Relaxed structures: I4/mmm Pt2Si(100) on Fm-3m TiN(100)

3 cells of Pt2Si(100) on 8 of TiN(100), with [001] along [011]; the film is strained by +1.3% and +0.5% in the plane and −1.1% along its normal. The learned potential PET-MAD placed the film on the substrate, for up to three pairs of terminations. DFT then relaxed up to 6 Å on each side of the interface, with the rest of the substrate held and the rest of the film rigid, and the same atoms of each slab alone.

The interface (48 N, 36 Pt, 18 Si and 48 Ti atoms), relaxed in r2SCAN+rVV10:
150
Lattice="5.9858 0 0 0 11.9716 0 0 0 36" pbc="T T F"
N 0.001 0 6.528
N 2.994 0 6.528
N 0.001 2.993 6.528
N 2.994 2.993 6.528
N 0.001 5.985 6.528
N 2.994 5.985 6.528
N 0.001 8.978 6.528
N 2.994 8.978 6.528
Ti 1.496 1.494 6.711
Ti 4.489 1.494 6.711
Ti 1.496 4.487 6.711
Ti 4.489 4.487 6.711
Ti 1.496 7.48 6.711
Ti 4.489 7.48 6.711
Ti 1.496 10.473 6.711
Ti 4.489 10.473 6.711
N 1.496 1.495 8.692
N 4.489 1.495 8.692
Ti 2.991 2.991 8.712
Ti 5.984 2.991 8.712
N 1.496 4.488 8.692
N 4.489 4.488 8.692
Ti 2.991 5.984 8.712
Ti 5.984 5.984 8.712
N 1.496 7.48 8.692
N 4.489 7.48 8.692
Ti 2.991 8.977 8.712
Ti 5.984 8.977 8.712
N 1.496 10.473 8.692
N 4.489 10.473 8.692
Ti 2.991 11.97 8.712
Ti 5.984 11.97 8.712
Ti 1.494 1.496 10.792
Ti 4.487 1.496 10.792
N -0.001 2.992 10.821
N 2.992 2.992 10.821
Ti 1.494 4.489 10.792
Ti 4.487 4.489 10.792
N -0.001 5.984 10.821
N 2.992 5.984 10.821
Ti 1.494 7.482 10.792
Ti 4.487 7.482 10.792
N -0.001 8.977 10.821
N 2.992 8.977 10.821
Ti 1.494 10.475 10.792
Ti 4.487 10.475 10.792
N -0.001 11.97 10.821
N 2.992 11.97 10.821
N 1.495 1.494 12.883
N 4.488 1.495 12.891
Ti 2.993 2.996 12.934
Ti 5.983 2.996 12.935
N 1.495 4.497 12.898
N 4.488 4.491 12.901
N 1.495 7.482 12.931
N 4.488 7.482 12.918
N 1.495 10.465 12.901
N 4.488 10.47 12.903
Ti 2.993 11.964 12.936
Ti 5.982 11.964 12.936
Ti 2.991 5.991 12.959
Ti 5.984 5.991 12.959
Ti 2.991 8.972 12.961
Ti 5.985 8.972 12.96
Ti 1.495 1.494 15.005
Ti 4.489 1.495 15.014
Ti 1.495 4.481 15.032
Ti 4.488 4.498 15.02
Ti 4.488 7.483 15.05
Ti 1.495 10.477 15.036
Ti 4.489 10.459 15.022
N 2.996 0 15.053
N 5.981 0 15.053
N 2.996 2.988 15.051
N 5.981 2.988 15.052
N 2.993 5.983 15.089
N 5.984 5.983 15.09
Ti 1.496 7.48 15.083
N 2.992 8.977 15.096
N 5.985 8.976 15.096
N 1.496 1.494 16.98
N 1.496 4.447 17.047
Ti 2.995 0.022 17.127
Ti 5.982 0.022 17.128
N 4.489 1.497 17.076
Ti 2.994 2.968 17.128
Ti 5.984 2.968 17.128
N 4.489 4.448 17.134
N 4.489 7.477 17.146
N 1.496 10.516 17.063
N 4.489 10.51 17.14
Ti 3.035 5.93 17.179
Ti 5.941 5.931 17.18
Ti 3.035 9.025 17.194
Ti 5.943 9.025 17.195
N 1.496 7.471 17.27
Si 1.499 7.435 19.194
Pt 0.082 1.439 19.754
Pt 2.92 1.439 19.754
Si 1.502 3.425 19.794
Pt 0.14 5.479 19.814
Pt 2.86 5.481 19.814
Pt 0.144 9.38 19.828
Pt 2.856 9.38 19.828
Si 1.502 11.432 19.796
Si 4.495 1.443 21.625
Pt 3.035 3.442 21.714
Pt 5.955 3.442 21.714
Si 4.494 5.466 21.653
Pt 3.011 7.425 21.73
Pt 5.978 7.425 21.729
Si 4.494 9.386 21.657
Pt 3.036 11.416 21.719
Pt 5.953 11.416 21.719
Pt 0.004 1.443 23.638
Pt 3.001 1.443 23.637
Si 1.502 3.429 23.641
Pt 0.011 5.427 23.643
Pt 2.993 5.427 23.643
Si 1.502 7.425 23.629
Pt 0.012 9.425 23.642
Pt 2.992 9.425 23.643
Si 1.502 11.427 23.643
Si 4.495 1.443 25.593
Pt 0.002 3.436 25.586
Pt 3.002 3.437 25.585
Si 4.495 5.433 25.593
Pt 0.002 7.427 25.586
Pt 3.002 7.427 25.585
Si 4.495 9.424 25.593
Pt 0.002 11.417 25.586
Pt 3.002 11.418 25.585
Pt 0.038 1.44 27.499
Pt 2.967 1.44 27.498
Pt 0.038 5.43 27.499
Pt 2.967 5.43 27.498
Pt 0.038 9.421 27.499
Pt 2.967 9.421 27.498
Si 1.505 3.436 27.62
Si 1.505 7.427 27.62
Si 1.505 11.417 27.62
Pt 3.108 3.434 29.401
Pt 5.889 3.435 29.4
Pt 3.108 7.424 29.401
Pt 5.889 7.426 29.4
Pt 3.108 11.415 29.401
Pt 5.889 11.416 29.4
Si 4.497 1.441 29.481
Si 4.497 5.431 29.481
Si 4.497 9.422 29.481

The strained slab of I4/mmm Pt2Si(100) alone (36 Pt and 18 Si atoms), relaxed in r2SCAN+rVV10:
54
Lattice="5.9858 0 0 0 11.9716 0 0 0 23.04" pbc="T T F"
Si 1.507 3.431 6.616
Si 1.507 7.421 6.616
Si 1.507 11.412 6.616
Pt 0.142 1.435 6.735
Pt 2.872 1.435 6.735
Pt 0.142 5.426 6.735
Pt 2.872 5.426 6.735
Pt 0.142 9.416 6.735
Pt 2.872 9.417 6.735
Si 4.5 1.435 8.528
Si 4.5 5.426 8.528
Si 4.5 9.416 8.529
Pt 3.036 3.431 8.627
Pt 5.963 3.431 8.627
Pt 3.036 7.421 8.627
Pt 5.963 7.421 8.627
Pt 3.036 11.412 8.627
Pt 5.963 11.412 8.627
Pt 0.013 1.435 10.542
Pt 3 1.435 10.542
Si 1.506 3.43 10.539
Pt 0.013 5.426 10.542
Pt 3 5.426 10.542
Si 1.506 7.421 10.539
Pt 0.013 9.416 10.542
Pt 3 9.416 10.542
Si 1.506 11.411 10.539
Si 4.5 1.437 12.495
Pt 0.006 3.43 12.488
Pt 3.006 3.431 12.488
Si 4.5 5.428 12.495
Pt 0.006 7.421 12.488
Pt 3.006 7.421 12.488
Si 4.5 9.418 12.495
Pt 0.006 11.411 12.488
Pt 3.006 11.412 12.488
Pt 0.042 1.434 14.401
Pt 2.971 1.434 14.401
Pt 0.042 5.425 14.401
Pt 2.971 5.424 14.401
Pt 0.042 9.415 14.401
Pt 2.971 9.415 14.401
Si 1.509 3.431 14.522
Si 1.509 7.421 14.522
Si 1.509 11.412 14.522
Pt 3.112 3.428 16.304
Pt 5.894 3.429 16.303
Pt 3.112 7.418 16.304
Pt 5.894 7.42 16.303
Pt 3.112 11.409 16.304
Pt 5.894 11.41 16.303
Si 4.501 1.435 16.383
Si 4.501 5.425 16.383
Si 4.501 9.416 16.383
